Relaxed surfaces of HfB2 (P6/mmm)

Miller indices refer to the conventional cell with roughly a = 3.1 Å, c = 3.5 Å. A slab's termination, or an adsorbate's site, needn't be the most stable one. Unless it was free, the lattice is the bulk crystal's, which may come from another functional.

A (10-11) slab with CO added as an adsorbate (B24CHf12O), relaxed in RPBE with the first 18 atoms held:
38
Lattice="4.7438 4.4506 0 -4.7438 4.4506 0 0 0 22.1961" pbc="T T F"
B -3.163 5.404 6.359
B 0 5.404 6.359
B 3.163 5.404 6.359
Hf 0 2.787 6.608
Hf -1.581 7.237 6.608
Hf 1.581 7.237 6.608
B 0 0.324 6.876
B -1.581 4.775 6.876
B 1.581 4.775 6.876
B -1.581 3.607 8.384
B 1.581 3.607 8.384
B 0 8.057 8.384
Hf -3.163 5.542 8.797
Hf 0 5.542 8.797
Hf 3.163 5.542 8.797
B -3.163 3.023 9.092
B 0 3.023 9.092
B 3.163 3.023 9.092
B 0 1.911 10.599
B -1.583 6.349 10.584
B 1.583 6.348 10.584
Hf -1.581 3.834 10.897
Hf 1.581 3.834 10.897
Hf 0 8.283 10.946
B -3.166 5.779 11.303
B 0 5.779 11.305
B 3.165 5.779 11.303
B -3.112 4.635 12.786
B 0 4.627 12.838
B 3.112 4.635 12.787
Hf -1.614 6.553 13.033
Hf 1.614 6.554 13.033
Hf 0 2.175 13.083
B -1.59 4.004 13.342
B 1.59 4.004 13.342
B -0.001 8.566 13.441
C 0.002 8.464 14.905
O 0.006 8.406 16.077

A (10-11) slab with CO added as an adsorbate (B24CHf12O), relaxed in RPBE with the first 18 atoms held:
38
Lattice="4.7438 4.4506 0 -4.7438 4.4506 0 0 0 22.1961" pbc="T T F"
B -3.163 5.404 6.359
B 0 5.404 6.359
B 3.163 5.404 6.359
Hf 0 2.787 6.608
Hf -1.581 7.237 6.608
Hf 1.581 7.237 6.608
B 0 0.324 6.876
B -1.581 4.775 6.876
B 1.581 4.775 6.876
B -1.581 3.607 8.384
B 1.581 3.607 8.384
B 0 8.057 8.384
Hf -3.163 5.542 8.797
Hf 0 5.542 8.797
Hf 3.163 5.542 8.797
B -3.163 3.023 9.092
B 0 3.023 9.092
B 3.163 3.023 9.092
B 0.001 1.902 10.602
B -1.581 6.354 10.593
B 1.58 6.353 10.602
Hf -1.581 3.838 10.899
Hf 1.584 3.831 10.894
Hf -0.003 8.282 10.894
B -3.159 5.773 11.312
B -0.004 5.773 11.312
B 3.163 5.772 11.311
B -3.164 4.604 12.811
B 0.002 4.604 12.811
B 3.163 4.615 12.812
Hf -0.006 2.145 13.083
Hf -1.581 6.592 13.145
Hf 1.588 6.595 13.083
B -1.581 3.968 13.342
B 1.579 3.999 13.323
B 0.002 8.45 13.323
C -1.583 6.528 15.429
O -1.585 6.515 16.581
